Relaxed structures from a DFT study of interstitial H near the interface of HfO2 on In-terminated InP(001)

They can include metastable forms and reference structures, such as a clean host or a free molecule. Learned potentials proposed many of the starting structures, and made any amorphous part.

A periodic cell (H3Hf40In48O91P40, charge -1), relaxed in r2SCAN:
222
Lattice="11.8136 0 0 0 11.8136 0 -0.8021 0.7051 27.9106" pbc="T T T"
O 1.42 1.598 0.236
H 3.946 3.464 0.197
In 9.084 5.584 0.177
In 11.675 8.831 0.223
In 5.25 9.259 0.22
In 8.554 0.159 0.625
In 11.482 3.065 0.656
In 2.753 0.114 1.178
P 7.147 4.444 1.536
P 1.335 4.722 1.634
P 4.003 7.513 1.625
P 10.058 7.453 1.638
P 6.893 10.439 1.856
P 1.05 10.317 1.993
P 9.993 1.606 2.107
P 4.433 1.659 2.107
In 5.626 5.999 2.992
In 8.484 8.913 3.13
In 2.678 3.195 3.189
In 11.568 5.978 3.178
In 2.627 8.842 3.34
In 8.415 3.109 3.354
In 5.59 11.801 3.547
In 11.476 11.889 3.464
P 7.034 7.431 4.637
P 1.23 1.637 4.728
P 4.183 4.635 4.678
P 10.004 4.583 4.721
P 9.937 10.346 4.747
P 1.116 7.431 4.797
P 7.078 1.57 4.886
P 4.036 10.333 4.888
In 5.56 3.118 6.211
In 11.488 3.068 6.174
In 2.679 6.013 6.213
In 8.516 6.027 6.196
In 5.61 8.871 6.234
In 11.465 8.95 6.23
In 2.6 11.94 6.261
In 8.583 11.886 6.272
P 4.088 1.64 7.69
P 10.063 1.567 7.716
P 1.146 4.558 7.658
P 7.042 4.565 7.72
P 9.983 7.491 7.699
P 7.081 10.392 7.696
P 1.107 10.456 7.719
P 4.104 7.474 7.755
In 8.546 3.056 9.136
In 11.497 6.04 9.146
In 5.598 11.939 9.073
In 2.603 3.117 9.155
In 5.571 6.015 9.242
In 2.599 8.983 9.18
In 8.555 8.954 9.214
In 11.491 11.915 9.256
P 7.06 1.558 10.595
P 10.017 4.553 10.592
P 4.115 10.512 10.563
P 1.15 1.667 10.662
P 4 4.603 10.705
P 1.107 7.527 10.674
P 7.074 7.495 10.693
P 10.056 10.372 10.734
In 5.522 3.038 11.993
In 5.574 9.056 12.047
In 2.68 12.006 12.039
In -0.26 3.228 12.128
In 8.572 5.976 12.128
In 8.522 11.87 12.085
In 2.507 6.095 12.247
In -0.339 8.88 12.329
P 9.987 1.671 13.421
P 6.976 4.491 13.455
P 1.307 10.511 13.524
P 4.139 1.617 13.623
P 4.09 7.687 13.568
P 7.007 10.476 13.603
P 0.932 4.75 13.789
P 9.973 7.315 13.751
In 11.361 11.872 14.689
In 2.812 3.421 14.76
In 5.623 6.116 14.815
In 8.326 2.895 14.859
In 8.399 8.885 15.003
In 2.965 9.373 15.111
In 5.761 12.111 15.114
O 10.164 10.207 15.166
O 3.972 5.065 15.591
In 11.002 6.021 15.795
O 7.236 1.491 15.937
O 9.493 4.324 15.882
O 7.095 7.18 15.885
O 4.462 10.616 16.044
H 2.102 8.949 16.537
O -0.412 7.976 16.719
O 2.485 3.098 16.814
O -0.21 11.86 16.751
O 0.947 5.686 17.126
Hf 10.693 9.895 17.054
O 8.609 9.071 17.159
Hf 3.12 5.141 17.433
O 5.058 1.186 17.57
O 6.995 3.66 17.677
Hf 8.926 4.116 17.788
O 2.998 7.145 17.833
O 6.811 11.27 17.788
O 9.094 2.075 17.913
O -0.093 2.879 17.941
O 10.245 5.791 17.902
Hf 7.195 7.435 17.873
Hf 4.831 10.892 17.974
Hf 7.096 1.553 18.153
Hf 3.397 2.049 18.24
Hf 0.976 7.598 18.204
O 4.396 3.888 18.333
O 5.468 6.345 18.329
O 5.826 8.84 18.28
O 0.567 9.592 18.333
O 9.742 11.166 18.325
Hf 10.915 1.121 18.378
O 2.922 11.823 18.407
Hf 0.061 4.597 18.806
O 7.84 5.641 18.935
Hf 8.095 10.218 19.045
O 2.039 4.876 19.202
Hf 5.979 4.608 19.437
Hf 4.247 7.697 19.409
O 8.498 8.018 19.411
O 3.969 9.811 19.528
O 9.914 4.202 19.615
O 0.442 11.956 19.605
Hf 1.854 10.49 19.668
O 6.288 2.628 19.827
O -0.219 6.888 19.849
O 2.128 8.232 19.917
O 7.715 12.312 19.894
Hf 9.514 6.365 20.017
O 3.086 2.515 20.148
O 10.386 1.548 20.509
O 4.161 5.673 20.465
O 6.79 9.857 20.636
O 9.478 10.178 20.625
O 4.999 12.147 20.638
O 0.305 4.089 20.784
Hf 2.32 4.34 21.168
O 0.529 9.959 21.318
Hf 10.936 11.53 21.256
Hf 6.761 1.461 21.411
O 4.839 8.042 21.367
Hf 4.959 10.261 21.42
Hf 10.243 3.339 21.491
O 6.49 5.04 21.466
O 2.82 11.145 21.473
O 9.31 5.278 21.744
Hf 0.98 7.847 21.683
Hf 3.389 1.304 21.759
O 8.234 2.796 22.031
Hf 8.192 9.955 22.149
O 1.968 2.71 22.302
O 1.788 6.036 22.29
Hf 4.999 6.17 22.315
O 5.018 2.147 22.515
O 8.169 8.038 22.538
O 6.718 11.476 22.593
O 0.412 12.32 22.611
O -0.502 7.822 22.882
O 2.315 8.826 22.907
O 9.663 11.266 22.851
O 3.887 4.565 22.992
Hf 7.845 4.665 23.171
Hf 1.603 10.734 23.245
O -0.598 3.435 23.267
O 4.637 10.245 23.403
O 2.718 0.782 23.731
O 6.48 6.085 23.846
Hf 0.782 2.107 23.924
O 3.985 6.831 24.093
O 9.042 6.006 24.337
O 8.004 9.922 24.301
O -0.082 10.083 24.303
Hf 4.598 3.061 24.423
O 6.562 3.323 24.354
Hf 2.167 5.725 24.371
Hf 8.001 7.805 24.516
O 8.97 3.494 24.553
Hf 6.234 11.005 24.609
O 2.211 3.625 24.67
O 0.106 5.973 24.696
Hf 3.72 8.847 24.725
O 10.845 0.967 24.763
O 5.951 8.465 24.751
Hf 9.862 10.879 24.831
O 5.191 0.959 24.896
Hf -0.164 8.086 24.868
O 2.451 10.406 25.086
Hf 10.423 4.713 25.176
O 1.907 7.701 25.18
O 7.952 12.175 25.203
O 9.762 8.642 25.401
Hf 7.839 2.256 25.668
Hf 5.44 6.569 25.691
Hf 3.379 12.128 25.766
O 1.422 1.282 25.879
O -0.071 3.332 25.941
O 4.888 4.652 25.889
O 4.847 10.487 26.087
O 3.711 2.369 26.354
O 7.278 6.899 26.408
O 2.065 5.392 26.462
O 4.112 7.826 26.616
Hf -0.582 1.256 26.654
Hf 1.911 3.386 26.703
O 10.634 11.139 26.798
O 9.462 2.154 26.971
O 0.186 8.227 27.033
O 9.758 5.095 27.122
O 6.668 2.333 27.324
In 2.002 7.234 27.441
H 8.425 11.274 27.747
O 3.092 11.562 27.717
In 4.932 3.5 27.899

A periodic cell (H3Hf40In48O91P40, charge -1), relaxed in r2SCAN:
222
Lattice="11.8136 0 0 0 11.8136 0 -0.8021 0.7051 27.9106" pbc="T T T"
O 1.301 1.574 0.178
In 11.689 8.8 0.247
In 8.967 5.659 0.294
In 5.295 9.342 0.257
H 9.713 10.557 0.454
In 8.837 0.271 0.634
In 11.745 3.335 0.794
In 2.703 0.18 1.106
P 7.05 4.485 1.549
P 4.028 7.602 1.621
P 10.034 7.517 1.694
P 6.972 10.627 1.748
P 4.295 1.921 1.896
P 1.452 5.005 1.875
P 1.045 10.375 1.982
P 10.128 1.853 2.103
In 5.617 6.103 3.014
In 8.482 9.069 3.104
In 5.604 0.235 3.333
In 8.448 3.241 3.342
In 2.69 3.359 3.328
In 11.55 6.156 3.313
In 2.662 8.959 3.332
In 11.497 0.194 3.426
P 7.052 7.556 4.615
P 1.251 1.723 4.745
P 9.955 10.473 4.725
P 7.073 1.692 4.824
P 10 4.694 4.766
P 4.24 4.757 4.756
P 4.103 10.537 4.764
P 1.157 7.607 4.857
In 2.648 0.217 6.248
In 8.561 0.171 6.227
In 5.606 3.209 6.24
In 11.492 3.153 6.182
In 2.682 6.127 6.244
In 8.509 6.155 6.208
In 5.611 9.024 6.165
In 11.472 9.101 6.252
P 10.053 1.642 7.693
P 4.12 1.724 7.694
P 1.156 4.64 7.657
P 7.072 4.663 7.736
P 4.134 7.609 7.726
P 10.004 7.597 7.695
P 7.091 10.483 7.674
P 1.144 10.573 7.725
In 8.559 3.127 9.138
In 2.611 3.187 9.148
In 11.498 6.116 9.139
In 5.611 12.005 9.074
In 5.57 6.113 9.222
In 8.555 9.036 9.203
In 2.607 9.064 9.179
In 11.49 12.002 9.246
P 7.08 1.613 10.59
P 10.037 4.61 10.586
P 4.131 10.575 10.564
P 1.16 1.734 10.655
P 4.012 4.675 10.683
P 1.119 7.589 10.662
P 7.086 7.561 10.681
P 10.071 10.434 10.719
In 5.52 3.085 11.968
In 5.579 9.103 12.042
In 2.676 12.052 12.031
In -0.26 3.271 12.131
In 8.571 6.019 12.11
In 8.528 11.906 12.081
In 2.507 6.141 12.232
In -0.344 8.918 12.319
P 10.007 1.687 13.419
P 6.985 4.515 13.43
P 4.097 7.716 13.55
P 1.315 10.539 13.51
P 4.152 1.649 13.603
P 7.02 10.501 13.601
P 9.979 7.334 13.735
P 0.944 4.785 13.782
In 2.816 3.438 14.747
In 11.356 11.866 14.693
In 8.309 2.888 14.827
In 5.618 6.128 14.784
In 8.395 8.884 14.997
In 2.96 9.383 15.101
In 5.748 12.115 15.111
O 10.172 10.19 15.161
O 3.993 5.062 15.582
O 9.489 4.307 15.844
In 11.018 6.006 15.768
O 7.239 1.48 15.921
O 7.091 7.165 15.868
O 4.47 10.607 16.034
H 2.114 8.939 16.525
O -0.381 7.939 16.699
O -0.18 11.799 16.748
O 2.516 3.081 16.796
Hf 10.714 9.849 17.042
O 0.972 5.65 17.105
O 8.622 9.024 17.148
Hf 3.167 5.115 17.436
O 5.07 1.147 17.57
O 6.995 3.611 17.675
Hf 8.922 4.083 17.745
O 3.014 7.12 17.827
O 6.823 11.231 17.767
O 9.11 2.04 17.888
O -0.048 2.806 17.924
O 10.258 5.757 17.859
Hf 7.191 7.383 17.86
Hf 4.843 10.849 17.97
Hf 7.112 1.512 18.146
Hf 3.401 2.007 18.225
Hf 0.989 7.538 18.207
O 4.412 3.837 18.343
O 5.459 6.289 18.331
O 5.836 8.795 18.268
O 0.586 9.53 18.333
O 9.751 11.113 18.312
Hf 10.927 1.064 18.367
O 2.938 11.771 18.405
Hf 0.078 4.543 18.754
O 7.842 5.591 18.917
Hf 8.097 10.161 19.023
O 2.053 4.849 19.18
Hf 4.253 7.649 19.423
O 8.494 7.959 19.39
O 9.924 4.165 19.549
Hf 5.992 4.558 19.454
O 3.982 9.756 19.526
O 0.459 11.883 19.597
Hf 1.871 10.424 19.665
O 6.31 2.58 19.834
O -0.215 6.837 19.844
O 2.152 8.154 19.931
O 7.714 12.256 19.888
Hf 9.523 6.311 19.999
O 3.088 2.458 20.132
O 10.362 1.432 20.448
O 4.178 5.604 20.495
O 6.786 9.801 20.618
O 9.477 10.084 20.595
O 5.001 12.09 20.636
O 0.307 4.04 20.726
Hf 2.288 4.272 21.14
Hf 10.939 11.424 21.224
O 0.531 9.85 21.306
Hf 6.754 1.391 21.41
Hf 10.189 3.23 21.395
O 4.859 7.985 21.38
Hf 4.961 10.209 21.43
O 6.515 4.986 21.485
O 2.825 11.07 21.474
O 9.307 5.214 21.713
Hf 0.999 7.771 21.701
Hf 3.377 1.243 21.756
O 8.236 2.72 22.051
Hf 8.19 9.865 22.123
O 1.977 2.65 22.279
O 1.831 5.953 22.322
Hf 5.035 6.107 22.332
O 5.007 2.076 22.517
O 8.213 7.949 22.524
O 6.708 11.398 22.599
O 0.419 12.193 22.576
O 9.664 11.156 22.816
O -0.449 7.656 22.936
O 2.322 8.744 22.937
O -0.643 3.181 23.054
O 3.946 4.512 23.09
Hf 7.932 4.618 23.2
Hf 1.619 10.655 23.256
O 4.608 10.201 23.412
O 2.709 0.723 23.727
Hf 0.708 2.016 23.856
O 6.549 6.047 23.869
O 4.028 6.786 24.119
O 6.598 3.242 24.282
O 8.007 9.83 24.268
O -0.063 9.958 24.284
Hf 4.644 3.013 24.417
Hf 2.205 5.67 24.388
O 9.119 5.952 24.396
Hf 8.024 7.736 24.513
O 2.071 3.613 24.614
Hf 6.231 10.896 24.618
O 10.814 0.79 24.715
O 9.008 3.484 24.659
O 5.957 8.455 24.753
Hf 3.727 8.802 24.765
Hf 9.879 10.751 24.8
O 5.192 0.935 24.944
O 0.142 5.847 24.869
Hf -0.149 7.987 24.909
O 2.451 10.365 25.117
O 1.928 7.617 25.224
O 7.922 12.024 25.273
O 9.775 8.557 25.405
Hf 10.374 4.722 25.483
Hf 7.814 2.146 25.605
O -0.19 3.059 25.608
Hf 5.466 6.536 25.713
Hf 3.355 12.124 25.767
O 1.407 1.206 25.9
O 5.078 4.575 25.943
O 4.829 10.447 26.099
O 3.631 2.447 26.375
O 7.289 6.932 26.431
Hf -0.64 1.159 26.607
Hf 1.651 3.364 26.579
O 2.416 5.273 26.567
O 4.139 7.773 26.633
O 10.646 11.023 26.749
O 9.384 1.979 26.937
O 0.202 8.152 27.079
H 0.173 4.609 27.179
O 6.733 2.276 27.3
O 9.591 5.109 27.316
In 2.048 7.166 27.466
O 3.136 11.628 27.743
In 5.045 3.427 27.784

A periodic cell (H3Hf40In48O91P40, charge -1), relaxed in r2SCAN:
222
Lattice="11.8136 0 0 0 11.8136 0 -0.8021 0.7051 27.9106" pbc="T T T"
In 9.447 5.251 0.034
O 1.299 1.676 0.161
In 11.672 8.82 0.204
In 5.316 9.309 0.319
In 8.717 0.222 0.558
In 11.55 3.229 0.732
In 2.68 0.145 1.126
H 8.96 7.239 1.281
P 6.971 4.646 1.465
P 3.949 7.625 1.636
P 1.318 4.922 1.723
P 4.209 1.955 1.844
P 6.882 10.69 1.836
P 10.012 7.92 1.938
P 0.959 10.408 1.974
P 9.985 1.761 2.086
In 5.49 6.058 3.001
In 8.302 3.297 3.204
In 11.42 6.093 3.192
In 2.614 3.392 3.267
In 2.567 8.975 3.34
In 5.485 0.31 3.366
In 8.368 9.308 3.355
In 11.423 0.219 3.459
P 6.945 7.574 4.609
P 1.181 1.772 4.729
P 9.887 4.684 4.697
P 6.995 1.764 4.809
P 4.109 4.778 4.775
P 1.033 7.57 4.79
P 4.006 10.561 4.771
P 9.922 10.598 4.895
In 2.561 0.254 6.248
In 5.514 3.249 6.237
In 11.405 3.197 6.154
In 2.57 6.162 6.246
In 8.435 6.175 6.17
In 5.526 9.045 6.172
In 8.463 0.297 6.296
In 11.429 9.079 6.272
P 4.048 1.747 7.697
P 9.996 1.724 7.734
P 1.066 4.665 7.663
P 7.002 4.697 7.727
P 4.046 7.632 7.728
P 9.93 7.594 7.693
P 7.014 10.52 7.673
P 1.084 10.588 7.731
In 2.543 3.218 9.143
In 5.541 12.035 9.082
In 8.489 3.192 9.163
In 5.505 6.145 9.216
In 11.428 6.137 9.155
In 2.554 9.098 9.196
In 8.494 9.066 9.187
In 11.429 12.029 9.245
P 7.026 1.641 10.594
P 9.98 4.645 10.62
P 4.084 10.599 10.582
P 1.11 1.756 10.661
P 3.959 4.695 10.685
P 1.066 7.611 10.668
P 7.035 7.587 10.676
P 10.017 10.453 10.716
In 5.475 3.113 11.976
In 5.546 9.13 12.049
In 2.633 12.081 12.038
In -0.308 3.29 12.14
In 8.524 6.065 12.128
In 8.482 11.933 12.079
In 2.465 6.168 12.235
In 11.428 8.945 12.323
P 9.971 1.7 13.427
P 6.949 4.54 13.439
P 1.286 10.559 13.517
P 4.12 1.667 13.614
P 4.066 7.735 13.551
P 6.991 10.524 13.612
P 0.914 4.798 13.795
P 9.957 7.355 13.751
In 11.337 11.893 14.701
In 8.284 2.92 14.831
In 2.79 3.454 14.758
In 5.594 6.161 14.789
In 8.384 8.915 15.002
In 2.941 9.404 15.103
In 5.721 12.14 15.126
O 10.174 10.204 15.174
O 3.978 5.074 15.584
In 11.035 6.002 15.77
O 7.245 1.483 15.92
O 9.499 4.314 15.854
O 7.083 7.187 15.864
O 4.464 10.602 16.049
H 2.097 8.922 16.516
O -0.371 7.928 16.717
O 2.528 3.081 16.811
O -0.151 11.803 16.753
Hf 10.741 9.848 17.042
O 0.999 5.644 17.125
O 8.638 9.025 17.151
Hf 3.185 5.117 17.445
O 5.088 1.139 17.552
O 7.031 3.601 17.673
Hf 8.962 4.064 17.759
O 3.037 7.125 17.833
O 6.845 11.221 17.773
O 9.14 2.02 17.892
O -0.019 2.8 17.933
O 10.294 5.735 17.886
Hf 7.218 7.381 17.854
Hf 4.865 10.841 17.981
Hf 7.137 1.501 18.134
Hf 3.426 2.003 18.227
Hf 1.014 7.536 18.216
O 4.438 3.831 18.335
O 5.488 6.28 18.316
O 5.861 8.785 18.276
O 0.618 9.528 18.34
O 9.783 11.109 18.31
Hf 10.961 1.057 18.378
O 2.967 11.771 18.43
Hf 0.116 4.532 18.777
O 7.878 5.581 18.909
Hf 8.133 10.157 19.024
O 2.086 4.847 19.203
Hf 6.022 4.548 19.43
Hf 4.284 7.643 19.419
O 8.534 7.953 19.385
O 4.012 9.749 19.535
O 9.968 4.124 19.567
O 0.496 11.875 19.605
Hf 1.907 10.407 19.68
O 6.319 2.56 19.817
O -0.18 6.821 19.853
O 2.176 8.151 19.944
O 7.754 12.245 19.879
Hf 9.557 6.305 19.987
O 3.124 2.454 20.14
O 10.428 1.447 20.485
O 4.209 5.622 20.476
O 6.833 9.789 20.617
O 9.531 10.097 20.595
O 5.034 12.074 20.631
O 0.354 4.025 20.756
Hf 2.357 4.286 21.162
Hf 11 11.427 21.243
O 0.588 9.859 21.325
Hf 6.788 1.373 21.386
Hf 10.261 3.244 21.422
O 4.883 7.995 21.379
O 6.535 4.985 21.451
Hf 5.014 10.191 21.453
O 2.887 11.041 21.508
Hf 3.42 1.228 21.745
O 9.352 5.187 21.69
Hf 1.027 7.754 21.718
O 8.262 2.711 21.978
Hf 8.244 9.864 22.12
O 2.033 2.655 22.302
O 1.892 5.958 22.343
Hf 5.063 6.128 22.329
O 5.038 2.066 22.513
O 8.239 7.948 22.493
O 6.73 11.366 22.593
O 0.494 12.21 22.592
O 9.717 11.178 22.821
O -0.456 7.707 22.913
O 3.971 4.526 23.032
O 2.299 8.702 23.012
Hf 7.887 4.598 23.131
O -0.531 3.314 23.16
Hf 1.683 10.64 23.277
O 4.67 10.127 23.443
O 2.77 0.73 23.756
O 6.568 6.056 23.829
Hf 0.852 1.994 23.903
O 4.098 6.811 24.124
O 9.158 5.904 24.24
O 6.577 3.292 24.297
O 8.086 9.817 24.262
O -0.004 9.982 24.308
Hf 4.628 2.981 24.409
Hf 2.342 5.642 24.42
O 9.006 3.379 24.464
Hf 8.119 7.698 24.491
Hf 6.295 10.863 24.626
O 10.911 0.843 24.709
O 2.329 3.551 24.669
O 0.32 5.881 24.671
O 6.072 8.444 24.834
Hf 9.927 10.77 24.796
O 5.259 0.888 24.93
Hf 10.594 4.569 24.896
Hf -0.052 7.997 24.889
Hf 3.795 8.772 24.86
O 2.515 10.345 25.137
O 7.985 12.048 25.18
O 2.026 7.585 25.349
O 9.859 8.54 25.371
Hf 7.849 2.158 25.552
O 0.062 3.092 25.653
Hf 5.591 6.532 25.747
Hf 3.448 12.064 25.811
O 4.937 4.619 25.885
O 1.503 1.141 25.95
O 4.891 10.421 26.146
O 3.767 2.36 26.423
O 7.472 6.744 26.351
Hf -0.607 1.21 26.606
Hf 1.887 3.227 26.654
O 2.213 5.193 26.697
O 4.256 7.734 26.683
O 10.216 4.839 26.808
O 10.646 11.078 26.754
O 9.414 1.994 26.889
O 0.185 8.176 27.07
O 6.751 2.338 27.252
In 1.991 7.134 27.544
In 5.117 3.535 27.814
O 3.158 11.596 27.783
H 8.498 11.205 27.875

A periodic cell (H3Hf40In48O91P40, charge -1), relaxed in r2SCAN:
222
Lattice="11.8136 0 0 0 11.8136 0 -0.8021 0.7051 27.9106" pbc="T T T"
O 1.407 1.565 0.135
In 11.415 8.976 0.348
In 5.292 9.349 0.333
H 9.621 10.524 0.327
In 8.998 5.476 0.389
In 8.782 0.269 0.635
In 11.109 3.702 0.707
In 2.681 0.149 1.152
P 6.869 4.562 1.596
P 3.94 7.64 1.636
P 1.312 4.9 1.721
P 9.859 7.575 1.731
P 6.939 10.654 1.795
P 4.252 1.921 1.894
P 0.976 10.4 2.023
P 10.059 1.814 2.118
In 5.45 6.095 3.071
In 2.575 3.344 3.248
In 11.492 6.189 3.209
In 8.422 9.109 3.191
In 8.343 3.244 3.291
In 5.555 0.268 3.364
In 2.573 8.966 3.368
In 11.424 0.203 3.474
P 6.95 7.558 4.627
P 9.939 4.71 4.696
P 1.183 1.744 4.753
P 4.078 4.731 4.771
P 4.042 10.549 4.77
P 9.891 10.499 4.801
P 7.012 1.721 4.853
P 1.072 7.58 4.85
In 2.585 0.236 6.249
In 5.513 3.227 6.24
In 11.411 3.189 6.159
In 8.454 6.151 6.173
In 5.543 9.032 6.185
In 8.495 0.208 6.269
In 2.586 6.126 6.273
In 11.411 9.087 6.27
P 4.056 1.73 7.711
P 10.004 1.676 7.71
P 1.071 4.641 7.683
P 7.01 4.674 7.723
P 4.063 7.611 7.737
P 9.936 7.583 7.699
P 7.027 10.494 7.692
P 1.093 10.574 7.726
In 8.499 3.152 9.142
In 5.554 12.019 9.088
In 2.55 3.197 9.158
In 5.522 6.125 9.221
In 11.431 6.125 9.16
In 8.505 9.043 9.203
In 2.557 9.078 9.191
In 11.444 12.016 9.243
P 7.036 1.625 10.598
P 9.981 4.618 10.61
P 4.086 10.581 10.58
P 1.115 1.737 10.673
P 3.969 4.681 10.692
P 1.073 7.596 10.672
P 7.043 7.566 10.689
P 10.031 10.44 10.72
In 5.484 3.098 11.979
In 5.548 9.115 12.049
In 2.641 12.061 12.045
In -0.304 3.278 12.14
In 8.533 6.038 12.128
In 8.494 11.919 12.079
In 2.473 6.156 12.238
In 11.437 8.932 12.326
P 9.973 1.691 13.43
P 6.956 4.523 13.446
P 1.291 10.544 13.53
P 4.126 1.654 13.618
P 4.071 7.725 13.558
P 6.998 10.509 13.608
P 9.959 7.342 13.75
P 0.916 4.788 13.794
In 11.337 11.883 14.703
In 8.286 2.901 14.84
In 2.796 3.448 14.755
In 5.604 6.15 14.789
In 8.387 8.902 15.003
In 2.953 9.397 15.112
In 5.735 12.128 15.118
O 10.163 10.203 15.179
O 3.985 5.067 15.583
In 11.029 5.997 15.768
O 7.243 1.472 15.936
O 9.495 4.302 15.858
O 7.089 7.181 15.869
O 4.476 10.601 16.056
H 2.115 8.922 16.535
O -0.373 7.934 16.707
O 2.531 3.084 16.808
O -0.17 11.804 16.758
Hf 10.728 9.848 17.049
O 0.996 5.649 17.119
O 8.637 9.024 17.16
Hf 3.195 5.112 17.445
O 5.094 1.14 17.581
O 7.026 3.596 17.688
Hf 8.954 4.062 17.762
O 3.043 7.12 17.835
O 6.85 11.221 17.798
O 9.135 2.018 17.904
O -0.022 2.802 17.935
O 10.283 5.737 17.878
Hf 7.223 7.377 17.858
Hf 4.869 10.846 17.988
Hf 7.136 1.501 18.159
Hf 3.423 2.005 18.227
Hf 1.017 7.542 18.193
O 4.443 3.828 18.34
O 5.491 6.279 18.315
O 5.867 8.781 18.287
O 0.608 9.534 18.336
O 9.785 11.102 18.341
Hf 10.957 1.061 18.384
O 2.963 11.774 18.423
Hf 0.111 4.538 18.771
O 7.873 5.581 18.921
Hf 8.131 10.148 19.046
O 2.086 4.835 19.193
Hf 4.291 7.646 19.415
O 8.532 7.95 19.397
Hf 6.016 4.555 19.454
O 4.013 9.753 19.533
O 9.964 4.131 19.566
O 0.494 11.889 19.612
Hf 1.899 10.418 19.667
O 6.334 2.572 19.849
O -0.172 6.819 19.831
O 2.174 8.162 19.932
O 7.751 12.248 19.913
Hf 9.556 6.3 19.991
O 3.121 2.453 20.135
O 10.416 1.449 20.49
O 4.228 5.614 20.474
O 6.821 9.792 20.634
O 9.518 10.08 20.623
O 5.033 12.079 20.651
O 0.342 4.041 20.754
Hf 2.34 4.282 21.152
Hf 10.981 11.426 21.243
O 0.589 9.869 21.31
Hf 6.784 1.379 21.414
Hf 10.245 3.249 21.43
O 4.851 7.999 21.386
O 6.527 4.994 21.484
Hf 4.999 10.19 21.468
O 2.883 11.03 21.501
Hf 3.415 1.23 21.743
O 9.331 5.189 21.691
Hf 1.025 7.745 21.665
O 8.266 2.711 22.044
Hf 8.22 9.873 22.146
O 2.014 2.653 22.29
O 1.932 5.982 22.283
Hf 5.046 6.133 22.341
O 5.025 2.08 22.52
O 8.164 7.964 22.531
O 6.697 11.359 22.625
O 0.468 12.213 22.599
O -0.53 7.733 22.803
O 9.684 11.21 22.825
O 3.965 4.539 23.07
O 2.184 8.663 23.079
O -0.574 3.318 23.162
Hf 7.884 4.607 23.171
Hf 1.678 10.659 23.257
O 4.621 10.101 23.455
O 2.776 0.722 23.722
Hf 0.81 2.008 23.894
O 6.539 6.053 23.868
O 4.057 6.838 24.142
O 9.138 5.95 24.214
O 6.565 3.268 24.309
O 8.075 9.835 24.293
O -0.031 10.018 24.262
Hf 4.613 2.979 24.418
Hf 2.335 5.635 24.423
O 0.347 5.916 24.488
Hf 8.097 7.714 24.524
O 8.982 3.471 24.612
O 2.283 3.559 24.648
Hf 6.263 10.842 24.65
O 10.845 0.88 24.726
Hf -0.067 8.029 24.716
Hf 9.917 10.814 24.8
O 5.228 0.88 24.945
Hf 10.605 4.673 24.933
O 6.052 8.465 24.866
Hf 3.743 8.781 24.913
O 2.464 10.361 25.135
O 9.883 8.534 25.306
O 7.95 12.03 25.278
O 1.939 7.639 25.452
Hf 7.82 2.163 25.596
O -0.003 3.121 25.678
O 1.463 1.165 25.84
Hf 5.561 6.529 25.755
Hf 3.401 12.077 25.796
O 4.95 4.603 25.926
O 4.831 10.407 26.148
O 3.716 2.364 26.42
O 7.413 6.785 26.429
Hf -0.622 1.26 26.635
O 2.218 5.2 26.636
Hf 1.828 3.229 26.652
O 10.574 5.32 26.746
O 4.222 7.707 26.702
O 10.718 11.078 26.735
O 9.384 2.021 26.946
O -0.05 8.017 27.209
O 6.731 2.313 27.292
H -0.629 7.228 27.293
In 2.001 7.077 27.583
In 5.079 3.484 27.827
O 3.116 11.607 27.765
